Relaxed surfaces of SbAsO5 (P212121)

Miller indices refer to the conventional cell with roughly a = 8.9 Å, b = 8.9 Å, c = 4.8 Å. A slab's termination, or an adsorbate's site, needn't be the most stable one. Unless it was free, the lattice is the bulk crystal's, which may come from another functional.

A (110) slab (8 As, 40 O and 8 Sb atoms), relaxed in r2SCAN+rVV10:
56
Lattice="4.904 0 0 0 12.652 0 0 0 26.5307" pbc="T T F"
O 4.096 1.352 6.88
O 0.63 0.744 7.301
As 3.167 8.281 7.835
O 3.693 6.655 8.27
O 4.504 9.215 8.475
O 0.301 3.183 8.721
Sb 4.417 1.3 8.77
O 3.585 12.101 8.919
O 1.537 5.433 9.441
O 2.103 8.127 9.446
O 2.892 2.067 9.709
O 1.522 10.728 9.732
As 0.571 4.182 10.022
Sb 3.092 6.438 10.132
Sb 0.492 9.131 10.223
As 2.98 11.395 10.301
O 0.454 0.845 10.411
O 4.004 4.8 10.61
O 4.559 7.505 10.817
O 3.979 10.239 11.025
Sb 1.961 1.607 11.33
O 1.218 3.457 11.406
O 2.728 12.447 11.602
O 2.212 6.505 11.89
O 1.413 9.182 11.99
O 3.435 2.362 12.448
As 2.004 7.871 12.886
O 1.026 1.243 13.06
O 3.478 8.418 13.471
As 4.456 1.79 13.645
O 0.983 7.3 14.083
O 3.865 0.48 14.54
O 4.664 3.156 14.64
O 0.276 9.866 14.929
O 3.67 6.205 15.125
Sb 4.413 8.055 15.2
O 1.527 12.074 15.506
O 2.107 2.156 15.714
O 1.552 4.861 15.921
O 2.906 8.816 16.12
As 0.528 10.918 16.229
Sb 2.944 0.531 16.308
Sb 0.64 3.223 16.399
As 3.023 5.48 16.509
O 0.44 7.594 16.822
O 3.974 11.585 16.799
O 4.555 1.535 17.084
O 3.989 4.228 17.09
O 1.133 10.212 17.611
O 2.753 6.478 17.809
Sb 1.965 8.361 17.761
O 2.052 0.446 18.056
O 1.241 3.006 18.261
As 0.715 1.38 18.696
O 3.082 8.917 19.23
O 1.644 8.309 19.651

A (100) slab (12 As, 60 O and 12 Sb atoms), relaxed in r2SCAN+rVV10 with the first 34 atoms held:
84
Lattice="4.904 0 0 0 8.6993 0 0 0 41.3911" pbc="T T F"
Sb 3.012 5.683 15.144
O 4.644 0.007 15.83
O 2.077 7.195 15.878
O 4.529 5.853 16.327
O 2.192 4.342 16.374
Sb 0.56 7.366 17.06
O 1.492 0.176 17.934
As 1.942 4.578 18.035
O 3.561 1.765 18.381
O 0.917 3.313 18.442
O 1.343 6.114 18.417
O 3.987 7.663 18.356
As 2.962 0.228 18.763
O 3.412 4.526 18.863
Sb 4.344 3.016 19.737
O 2.712 8.692 20.423
O 0.375 1.504 20.471
O 2.827 2.846 20.92
O 0.26 4.357 20.968
Sb 1.892 1.333 21.654
O 0.96 8.523 22.528
As 0.51 4.121 22.628
O 3.369 1.037 22.949
O 1.109 2.585 23.01
O 1.535 5.386 23.035
O 3.795 6.934 22.974
As 4.394 8.471 23.357
O 3.944 4.173 23.457
Sb 3.012 5.683 24.331
O 4.644 0.007 25.017
O 2.077 7.195 25.064
O 4.529 5.853 25.513
O 2.192 4.342 25.561
Sb 0.56 7.366 26.247
O 4.515 7.35 6.869
O 1.723 5.3 7.527
Sb 0.717 6.997 8.238
O 1.997 8.463 8.497
As 1.968 4.628 9.065
O 3.69 1.624 9.203
O 1.09 3.213 9.338
O 3.607 4.38 9.403
As 3.193 0.067 9.659
O 4.404 7.617 9.721
O 1.384 6.006 9.893
Sb 4.402 2.939 10.528
O 2.63 8.651 11.25
O 0.356 1.449 11.356
O 2.821 2.833 11.643
O 0.233 4.31 11.783
Sb 1.922 1.329 12.472
As 0.516 4.113 13.441
O 1.01 8.526 13.391
O 3.42 1.054 13.738
O 1.165 2.597 13.828
O 1.543 5.384 13.833
O 3.804 6.939 13.788
As 4.42 8.47 14.168
O 3.953 4.167 14.276
O 1.501 0.182 27.115
As 1.968 4.579 27.223
O 3.617 1.752 27.564
O 1.352 6.11 27.603
O 3.995 7.665 27.558
O 0.968 3.296 27.653
As 2.968 0.237 27.95
O 3.462 4.522 28
Sb 4.374 3.02 28.92
O 2.685 0.04 29.608
O 0.369 1.517 29.748
O 2.808 2.9 30.035
O 0.178 4.398 30.141
Sb 1.95 1.411 30.863
O 3.836 7.043 31.498
As 0.742 4.282 31.732
O 1.952 5.432 31.671
O 1.155 8.669 31.988
O 3.542 1.137 32.053
O 1.238 2.726 32.188
As 4.42 8.421 32.326
O 4.449 4.586 32.894
Sb 3.169 6.052 33.153
O 4.175 7.749 33.864
O 2.063 5.699 34.522
